Relaxed crystal structures

RbNaTiTe3 (Cmcm), relaxed in r2SCAN+rVV10:
{"group": "Cmcm", "cell": {"a": 8.052, "b": 14.751, "c": 7.554}, "sites": [["Rb", "4c", 0, 0.2221, 0.25], ["Na", "4c", 0, 0.5694, 0.25], ["Ti", "4c", 0, 0.9435, 0.25], ["Te", "4c", 0, 0.771, 0.25], ["Te", "8e", 0.2252, 0, 0]]}

Cs2Te2S (P21), relaxed in r2SCAN+rVV10:
{"group": "P2_1", "cell": {"a": 7.207, "b": 8.374, "c": 7.121, "beta": 109.98}, "sites": [["Cs", "2a", 0.563, 0.148, 0.4151], ["Cs", "2a", 0.8686, 0.3446, 0.0651], ["Te", "2a", 0.7591, 0.7993, 0.196], ["Te", "2a", 0.0708, -0.0071, 0.4183], ["S", "2a", 0.5925, 0.9782, 0.9229]]}

RbLiPb2Te3 (P-6m2), relaxed in r2SCAN+rVV10:
{"group": "P-6m2", "cell": {"a": 4.678, "c": 12.758}, "sites": [["Rb", "1b", 0, 0, 0.5], ["Li", "1e", "2/3", "1/3", 0], ["Pb", "2h", "1/3", "2/3", 0.1829], ["Te", "1a", 0, 0, 0], ["Te", "2i", "2/3", "1/3", 0.307]]}

RbLiSn2Te3 (R3m), relaxed in r2SCAN+rVV10:
{"group": "R3m", "cell": {"a": 4.604, "c": 37.569}, "sites": [["Rb", "3a", 0, 0, 0.2665], ["Li", "3a", 0, 0, 0.5175], ["Sn", "3a", 0, 0, 0.7079], ["Sn", "3a", 0, 0, 0.1386], ["Te", "3a", 0, 0, 0.0002], ["Te", "3a", 0, 0, 0.4305], ["Te", "3a", 0, 0, 0.8657]]}

RbNaPb2Te3 (R3m), relaxed in r2SCAN:
{"group": "R3m", "cell": {"a": 4.878, "c": 37.683}, "sites": [["Rb", "3a", 0, 0, 0.268], ["Na", "3a", 0, 0, 0.5179], ["Pb", "3a", 0, 0, 0.7061], ["Pb", "3a", 0, 0, 0.1373], ["Te", "3a", 0, 0, -0.0002], ["Te", "3a", 0, 0, 0.4306], ["Te", "3a", 0, 0, 0.8673]]}

CsNaPb2Te3 (R3m), relaxed in r2SCAN:
{"group": "R3m", "cell": {"a": 4.903, "c": 38.64}, "sites": [["Cs", "3a", 0, 0, 0.2645], ["Na", "3a", 0, 0, 0.5119], ["Pb", "3a", 0, 0, 0.7042], ["Pb", "3a", 0, 0, 0.1325], ["Te", "3a", 0, 0, -0.0007], ["Te", "3a", 0, 0, 0.427], ["Te", "3a", 0, 0, 0.8602]]}

CsLiPb2Te3 (R3m), relaxed in r2SCAN+rVV10:
{"group": "R3m", "cell": {"a": 4.697, "c": 38.984}, "sites": [["Cs", "3a", 0, 0, 0.2662], ["Li", "3a", 0, 0, 0.5168], ["Pb", "3a", 0, 0, 0.7072], ["Pb", "3a", 0, 0, 0.1368], ["Te", "3a", 0, 0, 0.0001], ["Te", "3a", 0, 0, 0.4297], ["Te", "3a", 0, 0, 0.8617]]}

CsLiPb2Te3 (R3m), relaxed in r2SCAN:
{"group": "R3m", "cell": {"a": 4.722, "c": 39.793}, "sites": [["Cs", "3a", 0, 0, 0.2662], ["Li", "3a", 0, 0, 0.8514], ["Pb", "3a", 0, 0, 0.3756], ["Pb", "3a", 0, 0, 0.1379], ["Te", "3a", 0, 0, 0.0023], ["Te", "3a", 0, 0, 0.7651], ["Te", "3a", 0, 0, 0.5293]]}

KLiPb2Te3 (R3m), relaxed in r2SCAN:
{"group": "R3m", "cell": {"a": 4.674, "c": 37.887}, "sites": [["K", "3a", 0, 0, 0.2708], ["Li", "3a", 0, 0, 0.8639], ["Pb", "3a", 0, 0, 0.3766], ["Pb", "3a", 0, 0, 0.1448], ["Te", "3a", 0, 0, 0.0004], ["Te", "3a", 0, 0, 0.7693], ["Te", "3a", 0, 0, 0.5407]]}

RbLiPb2Te3 (R3m), relaxed in r2SCAN:
{"group": "R3m", "cell": {"a": 4.699, "c": 38.719}, "sites": [["Rb", "3a", 0, 0, 0.2675], ["Li", "3a", 0, 0, 0.8567], ["Pb", "3a", 0, 0, 0.375], ["Pb", "3a", 0, 0, 0.1405], ["Te", "3a", 0, 0, 0.0002], ["Te", "3a", 0, 0, 0.7662], ["Te", "3a", 0, 0, 0.5342]]}

RbLiPb2Te3 (R3m), relaxed in r2SCAN+rVV10:
{"group": "R3m", "cell": {"a": 4.669, "c": 38.239}, "sites": [["Rb", "3a", 0, 0, 0.2675], ["Li", "3a", 0, 0, 0.8564], ["Pb", "3a", 0, 0, 0.3752], ["Pb", "3a", 0, 0, 0.1406], ["Te", "3a", 0, 0, -0.0003], ["Te", "3a", 0, 0, 0.7657], ["Te", "3a", 0, 0, 0.5343]]}
